Relaxed structures from a DFT study of CF4 adsorbed on bare θ-TaN(0001), ending in Ta

They can include metastable forms and reference structures, such as a clean host or a free molecule. Learned potentials proposed many of the starting structures, and made any amorphous part.

A slab (CF4N36Ta48), relaxed in r2SCAN+rVV10 with the first 36 atoms held:
89
Lattice="10.1499 0 0 -5.0749 8.79 0 0 0 26" pbc="T T F"
Ta 0 0 5
Ta 5.075 0 5
Ta 2.537 1.465 5
Ta 7.612 1.465 5
Ta 0 2.93 5
Ta 5.075 2.93 5
Ta -2.537 4.395 5
Ta 2.537 4.395 5
Ta 0 5.86 5
Ta 5.075 5.86 5
Ta -2.537 7.325 5
Ta 2.537 7.325 5
N 3.383 0 6.44
N 8.458 0 6.44
N 0.846 1.465 6.44
N 5.921 1.465 6.44
N -1.692 2.93 6.44
N 3.383 2.93 6.44
N 0.846 4.395 6.44
N 5.921 4.395 6.44
N -1.692 5.86 6.44
N 3.383 5.86 6.44
N -4.229 7.325 6.44
N 0.846 7.325 6.44
Ta 0 0 7.88
Ta 5.075 0 7.88
Ta 2.537 1.465 7.88
Ta 7.612 1.465 7.88
Ta 0 2.93 7.88
Ta 5.075 2.93 7.88
Ta -2.537 4.395 7.88
Ta 2.537 4.395 7.88
Ta 0 5.86 7.88
Ta 5.075 5.86 7.88
Ta -2.537 7.325 7.88
Ta 2.537 7.325 7.88
N 3.383 -0.001 9.323
N 8.458 -0.001 9.323
N 0.845 1.464 9.323
N 5.92 1.464 9.323
N -1.692 2.929 9.323
N 3.383 2.929 9.323
N 0.845 4.394 9.323
N 5.92 4.394 9.323
N -1.692 5.859 9.323
N 3.383 5.859 9.323
N -4.229 7.324 9.322
N 0.845 7.324 9.323
Ta 0 0 10.769
Ta 5.075 0 10.769
Ta 2.537 1.465 10.769
Ta 7.612 1.465 10.77
Ta 0 2.93 10.769
Ta 5.075 2.93 10.77
Ta -2.538 4.395 10.769
Ta 2.538 4.395 10.769
Ta 0 5.86 10.769
Ta 5.075 5.86 10.769
Ta -2.538 7.325 10.769
Ta 2.537 7.325 10.769
N 0.845 1.464 12.178
N 5.92 1.464 12.178
N 3.382 2.929 12.178
N 8.457 2.929 12.178
N 0.845 4.394 12.178
N 5.92 4.394 12.178
N -1.692 5.859 12.178
N 3.382 5.859 12.178
N 0.845 7.324 12.178
N 5.92 7.324 12.178
N -1.693 8.789 12.178
N 3.382 8.789 12.178
Ta 2.536 1.462 13.646
Ta 7.611 1.463 13.646
Ta -0.001 2.927 13.645
Ta 5.073 2.928 13.646
Ta 2.536 4.392 13.646
Ta 7.611 4.393 13.646
Ta -0.001 5.858 13.646
Ta 5.072 5.858 13.645
Ta -2.539 7.324 13.646
Ta 2.535 7.323 13.646
Ta -0.001 8.789 13.645
Ta 5.073 8.787 13.646
F -2.301 4.851 17.198
F -0.428 5.937 17.22
F -2.305 7.016 17.206
C -1.683 5.934 17.648
F -1.695 5.929 18.97

A slab (CF4N36Ta48), relaxed in r2SCAN+rVV10 with the first 36 atoms held:
89
Lattice="10.1499 0 0 -5.0749 8.79 0 0 0 26" pbc="T T F"
Ta 0 0 5
Ta 5.075 0 5
Ta 2.537 1.465 5
Ta 7.612 1.465 5
Ta 0 2.93 5
Ta 5.075 2.93 5
Ta -2.537 4.395 5
Ta 2.537 4.395 5
Ta 0 5.86 5
Ta 5.075 5.86 5
Ta -2.537 7.325 5
Ta 2.537 7.325 5
N 3.383 0 6.44
N 8.458 0 6.44
N 0.846 1.465 6.44
N 5.921 1.465 6.44
N -1.692 2.93 6.44
N 3.383 2.93 6.44
N 0.846 4.395 6.44
N 5.921 4.395 6.44
N -1.692 5.86 6.44
N 3.383 5.86 6.44
N -4.229 7.325 6.44
N 0.846 7.325 6.44
Ta 0 0 7.88
Ta 5.075 0 7.88
Ta 2.537 1.465 7.88
Ta 7.612 1.465 7.88
Ta 0 2.93 7.88
Ta 5.075 2.93 7.88
Ta -2.537 4.395 7.88
Ta 2.537 4.395 7.88
Ta 0 5.86 7.88
Ta 5.075 5.86 7.88
Ta -2.537 7.325 7.88
Ta 2.537 7.325 7.88
N 3.383 -0.001 9.323
N 0.845 1.464 9.323
N 5.92 1.464 9.323
N -1.692 2.929 9.323
N 3.383 2.929 9.323
N 0.845 4.394 9.323
N 5.92 4.394 9.323
N -1.692 5.859 9.323
N 3.383 5.859 9.323
N -4.229 7.324 9.323
N 0.845 7.324 9.323
N 3.383 8.789 9.323
Ta 0 0 10.77
Ta 5.075 0 10.77
Ta 2.538 1.465 10.77
Ta 7.612 1.465 10.769
Ta 0 2.93 10.77
Ta 5.075 2.93 10.77
Ta -2.538 4.395 10.769
Ta 2.537 4.395 10.769
Ta 0 5.86 10.769
Ta 5.075 5.86 10.77
Ta -2.538 7.325 10.769
Ta 2.537 7.325 10.77
N 0.845 1.464 12.178
N 5.92 1.464 12.178
N 3.382 2.929 12.178
N 8.458 2.929 12.178
N 0.845 4.394 12.178
N 5.92 4.394 12.178
N -1.692 5.858 12.178
N 3.383 5.859 12.178
N 0.845 7.323 12.178
N 5.92 7.324 12.178
N -1.693 8.789 12.178
N 3.382 8.789 12.178
Ta 2.536 1.461 13.646
Ta 7.611 1.463 13.644
Ta -0.001 2.927 13.646
Ta 5.073 2.928 13.646
Ta 2.535 4.392 13.644
Ta 7.61 4.393 13.646
Ta -0.001 5.858 13.646
Ta 5.072 5.857 13.646
Ta -2.539 7.322 13.644
Ta 2.536 7.323 13.646
Ta -0.001 8.788 13.646
Ta 5.074 8.787 13.646
F -0.225 3.28 17.162
F -2.103 4.357 17.181
F -0.232 5.445 17.209
C -0.854 4.351 17.624
F -0.858 4.321 18.946

A slab (CF4N36Ta48), relaxed in r2SCAN+rVV10 with the first 36 atoms held:
89
Lattice="10.1499 0 0 -5.0749 8.79 0 0 0 26" pbc="T T F"
Ta 0 0 5
Ta 5.075 0 5
Ta 2.537 1.465 5
Ta 7.612 1.465 5
Ta 0 2.93 5
Ta 5.075 2.93 5
Ta -2.537 4.395 5
Ta 2.537 4.395 5
Ta 0 5.86 5
Ta 5.075 5.86 5
Ta -2.537 7.325 5
Ta 2.537 7.325 5
N 3.383 0 6.44
N 8.458 0 6.44
N 0.846 1.465 6.44
N 5.921 1.465 6.44
N -1.692 2.93 6.44
N 3.383 2.93 6.44
N 0.846 4.395 6.44
N 5.921 4.395 6.44
N -1.692 5.86 6.44
N 3.383 5.86 6.44
N -4.229 7.325 6.44
N 0.846 7.325 6.44
Ta 0 0 7.88
Ta 5.075 0 7.88
Ta 2.537 1.465 7.88
Ta 7.612 1.465 7.88
Ta 0 2.93 7.88
Ta 5.075 2.93 7.88
Ta -2.537 4.395 7.88
Ta 2.537 4.395 7.88
Ta 0 5.86 7.88
Ta 5.075 5.86 7.88
Ta -2.537 7.325 7.88
Ta 2.537 7.325 7.88
N 3.383 -0.001 9.323
N 8.458 -0.001 9.323
N 0.845 1.464 9.323
N 5.92 1.464 9.323
N 3.383 2.929 9.323
N 8.458 2.929 9.323
N 0.845 4.394 9.323
N 5.92 4.394 9.323
N -1.692 5.859 9.323
N 3.383 5.859 9.323
N 0.845 7.324 9.323
N 5.92 7.324 9.323
Ta 0 0 10.77
Ta 5.075 0 10.769
Ta 2.537 1.465 10.77
Ta 7.612 1.465 10.77
Ta 0 2.93 10.769
Ta 5.075 2.93 10.77
Ta -2.538 4.395 10.77
Ta 2.537 4.395 10.77
Ta 0 5.86 10.77
Ta 5.075 5.86 10.769
Ta -2.538 7.325 10.77
Ta 2.537 7.325 10.77
N 0.845 1.464 12.178
N 5.92 1.464 12.178
N 3.382 2.928 12.178
N 8.457 2.929 12.178
N 0.845 4.394 12.178
N 5.92 4.394 12.178
N -1.692 5.858 12.178
N 3.382 5.858 12.178
N 0.845 7.323 12.178
N 5.92 7.324 12.178
N -1.693 8.788 12.178
N 3.382 8.789 12.178
Ta 2.536 1.462 13.646
Ta 7.612 1.463 13.646
Ta -0.001 2.926 13.645
Ta 5.073 2.928 13.646
Ta 2.535 4.392 13.646
Ta 7.611 4.392 13.646
Ta -0.001 5.857 13.647
Ta 5.072 5.857 13.645
Ta -2.539 7.323 13.646
Ta 2.535 7.322 13.646
Ta -0.001 8.788 13.645
Ta 5.073 8.787 13.646
F -2.293 4.714 17.189
F -0.416 5.795 17.198
F -2.29 6.877 17.265
C -1.66 5.78 17.658
F -1.638 5.733 18.979

A slab (CF4N36Ta48), relaxed in r2SCAN+rVV10 with the first 36 atoms held:
89
Lattice="10.1499 0 0 -5.0749 8.79 0 0 0 26" pbc="T T F"
Ta 0 0 5
Ta 5.075 0 5
Ta 2.537 1.465 5
Ta 7.612 1.465 5
Ta 0 2.93 5
Ta 5.075 2.93 5
Ta -2.537 4.395 5
Ta 2.537 4.395 5
Ta 0 5.86 5
Ta 5.075 5.86 5
Ta -2.537 7.325 5
Ta 2.537 7.325 5
N 3.383 0 6.44
N 8.458 0 6.44
N 0.846 1.465 6.44
N 5.921 1.465 6.44
N -1.692 2.93 6.44
N 3.383 2.93 6.44
N 0.846 4.395 6.44
N 5.921 4.395 6.44
N -1.692 5.86 6.44
N 3.383 5.86 6.44
N -4.229 7.325 6.44
N 0.846 7.325 6.44
Ta 0 0 7.88
Ta 5.075 0 7.88
Ta 2.537 1.465 7.88
Ta 7.612 1.465 7.88
Ta 0 2.93 7.88
Ta 5.075 2.93 7.88
Ta -2.537 4.395 7.88
Ta 2.537 4.395 7.88
Ta 0 5.86 7.88
Ta 5.075 5.86 7.88
Ta -2.537 7.325 7.88
Ta 2.537 7.325 7.88
N 3.383 -0.001 9.323
N 0.845 1.464 9.323
N 5.92 1.464 9.323
N 3.383 2.929 9.323
N 8.458 2.929 9.323
N 0.845 4.394 9.323
N 5.92 4.394 9.323
N -1.692 5.859 9.323
N 3.383 5.859 9.323
N -4.229 7.324 9.323
N 0.845 7.324 9.323
N 3.383 8.789 9.323
Ta 0 0 10.77
Ta 5.075 0 10.77
Ta 2.537 1.465 10.77
Ta 7.612 1.465 10.769
Ta 0 2.93 10.77
Ta 5.075 2.93 10.769
Ta -2.538 4.395 10.77
Ta 2.537 4.395 10.769
Ta 0 5.86 10.77
Ta 5.075 5.86 10.769
Ta -2.538 7.325 10.769
Ta 2.537 7.325 10.77
N 0.845 1.464 12.178
N 5.92 1.464 12.178
N 3.383 2.929 12.178
N 8.457 2.929 12.178
N 0.845 4.394 12.178
N 5.92 4.394 12.178
N -1.693 5.858 12.178
N 3.383 5.859 12.178
N 0.845 7.324 12.178
N 5.92 7.323 12.178
N -1.692 8.789 12.178
N 3.382 8.789 12.178
Ta 2.536 1.463 13.646
Ta 7.611 1.462 13.645
Ta -0.002 2.927 13.646
Ta 5.073 2.928 13.646
Ta 2.535 4.392 13.645
Ta 7.611 4.392 13.646
Ta -0.002 5.857 13.646
Ta 5.073 5.858 13.646
Ta -2.539 7.323 13.645
Ta 2.536 7.322 13.646
Ta -0.001 8.788 13.646
Ta 5.073 8.787 13.646
F 5.297 3.299 17.213
F 7.17 4.386 17.208
F 5.292 5.464 17.215
C 5.921 4.383 17.653
F 5.926 4.381 18.975

A slab (CF4N36Ta48), relaxed in rev-vdW-DF2 with the first 36 atoms held:
89
Lattice="10.1844 0 0 -5.0922 8.8199 0 0 0 26.0884" pbc="T T F"
Ta 0 0 5.017
Ta 5.092 0 5.017
Ta 2.546 1.47 5.017
Ta 7.638 1.47 5.017
Ta 0 2.94 5.017
Ta 5.092 2.94 5.017
Ta -2.546 4.41 5.017
Ta 2.546 4.41 5.017
Ta 0 5.88 5.017
Ta 5.092 5.88 5.017
Ta -2.546 7.35 5.017
Ta 2.546 7.35 5.017
N 3.394 0 6.462
N 8.487 0 6.462
N 0.849 1.47 6.462
N 5.941 1.47 6.462
N -1.698 2.94 6.462
N 3.395 2.94 6.462
N 0.849 4.41 6.462
N 5.941 4.41 6.462
N -1.698 5.88 6.462
N 3.394 5.88 6.462
N -4.243 7.35 6.462
N 0.849 7.35 6.462
Ta 0 0 7.907
Ta 5.092 0 7.907
Ta 2.546 1.47 7.907
Ta 7.638 1.47 7.907
Ta 0 2.94 7.907
Ta 5.092 2.94 7.907
Ta -2.546 4.41 7.907
Ta 2.546 4.41 7.907
Ta 0 5.88 7.907
Ta 5.092 5.88 7.907
Ta -2.546 7.35 7.907
Ta 2.546 7.35 7.907
N 3.394 -0.001 9.355
N 8.487 -0.001 9.355
N 0.848 1.469 9.355
N 5.94 1.469 9.355
N -1.698 2.939 9.355
N 3.394 2.939 9.355
N 0.848 4.409 9.355
N 5.941 4.409 9.354
N -1.698 5.879 9.355
N 3.394 5.879 9.355
N -4.244 7.349 9.354
N 0.848 7.349 9.355
Ta 0 0 10.806
Ta 5.092 0 10.806
Ta 2.546 1.47 10.806
Ta 7.638 1.47 10.806
Ta 0 2.94 10.806
Ta 5.092 2.94 10.805
Ta -2.546 4.41 10.805
Ta 2.546 4.41 10.806
Ta 0 5.88 10.806
Ta 5.092 5.88 10.805
Ta -2.546 7.35 10.806
Ta 2.546 7.35 10.806
N 0.848 1.469 12.221
N 5.94 1.469 12.221
N 3.394 2.939 12.221
N 8.486 2.939 12.221
N 0.848 4.409 12.221
N 5.94 4.409 12.221
N -1.698 5.879 12.221
N 3.394 5.879 12.221
N 0.848 7.349 12.221
N 5.94 7.349 12.221
N -1.698 8.819 12.221
N 3.394 8.819 12.221
Ta 2.545 1.468 13.688
Ta 7.637 1.468 13.688
Ta -0.001 2.938 13.688
Ta 5.091 2.938 13.688
Ta 2.545 4.408 13.688
Ta 7.637 4.408 13.688
Ta -0.001 5.878 13.688
Ta 5.091 5.878 13.688
Ta -2.547 7.348 13.688
Ta 2.545 7.348 13.688
Ta -0.001 8.818 13.688
Ta 5.091 8.818 13.688
F 5.354 3.336 17.501
F 7.243 4.429 17.477
F 5.352 5.519 17.489
C 5.987 4.431 17.934
F 5.999 4.438 19.268

A slab (CF4N36Ta48), relaxed in vdW-DF2 with the first 36 atoms held:
89
Lattice="10.427 0 0 -5.2135 9.03 0 0 0 26.7098" pbc="T T F"
Ta 0 0 5.136
Ta 5.214 0 5.136
Ta 2.606 1.505 5.136
Ta 7.82 1.505 5.136
Ta 0 3.01 5.136
Ta 5.214 3.01 5.136
Ta -2.606 4.515 5.136
Ta 2.606 4.515 5.136
Ta 0 6.02 5.136
Ta 5.213 6.02 5.136
Ta -2.606 7.525 5.136
Ta 2.606 7.525 5.136
N 3.475 0 6.616
N 8.689 0 6.616
N 0.869 1.505 6.616
N 6.083 1.505 6.616
N -1.738 3.01 6.616
N 3.475 3.01 6.616
N 0.869 4.515 6.616
N 6.083 4.515 6.616
N -1.738 6.02 6.616
N 3.475 6.02 6.616
N -4.345 7.525 6.616
N 0.869 7.525 6.616
Ta 0 0 8.095
Ta 5.214 0 8.095
Ta 2.606 1.505 8.095
Ta 7.82 1.505 8.095
Ta 0 3.01 8.095
Ta 5.214 3.01 8.095
Ta -2.606 4.515 8.095
Ta 2.606 4.515 8.095
Ta 0 6.02 8.095
Ta 5.213 6.02 8.095
Ta -2.606 7.525 8.095
Ta 2.606 7.525 8.095
N 3.475 -0.001 9.577
N 8.689 -0.001 9.577
N 0.868 1.504 9.577
N 6.082 1.504 9.577
N -1.738 3.009 9.577
N 3.475 3.009 9.577
N 0.868 4.514 9.577
N 6.082 4.514 9.577
N -1.738 6.019 9.577
N 3.475 6.019 9.577
N -4.345 7.524 9.577
N 0.868 7.524 9.577
Ta 0 0 11.064
Ta 5.214 0 11.064
Ta 2.607 1.505 11.064
Ta 7.82 1.505 11.064
Ta 0 3.01 11.064
Ta 5.213 3.01 11.064
Ta -2.607 4.515 11.064
Ta 2.607 4.515 11.064
Ta 0 6.02 11.064
Ta 5.213 6.02 11.064
Ta -2.607 7.525 11.064
Ta 2.607 7.525 11.064
N 0.868 1.503 12.503
N 6.081 1.503 12.503
N 3.475 3.008 12.503
N 8.688 3.008 12.503
N 0.868 4.513 12.503
N 6.081 4.513 12.503
N -1.739 6.018 12.503
N 3.475 6.018 12.503
N 0.868 7.523 12.503
N 6.081 7.523 12.503
N -1.739 9.028 12.503
N 3.475 9.028 12.503
Ta 2.605 1.502 14.022
Ta 7.819 1.502 14.021
Ta -0.002 3.007 14.022
Ta 5.212 3.007 14.021
Ta 2.605 4.512 14.021
Ta 7.819 4.512 14.021
Ta -0.002 6.017 14.022
Ta 5.212 6.017 14.021
Ta -2.609 7.522 14.022
Ta 2.605 7.522 14.022
Ta -0.002 9.027 14.022
Ta 5.212 9.027 14.022
F 5.467 3.386 17.873
F 7.386 4.477 17.86
F 5.482 5.593 17.888
C 6.116 4.482 18.324
F 6.131 4.473 19.673
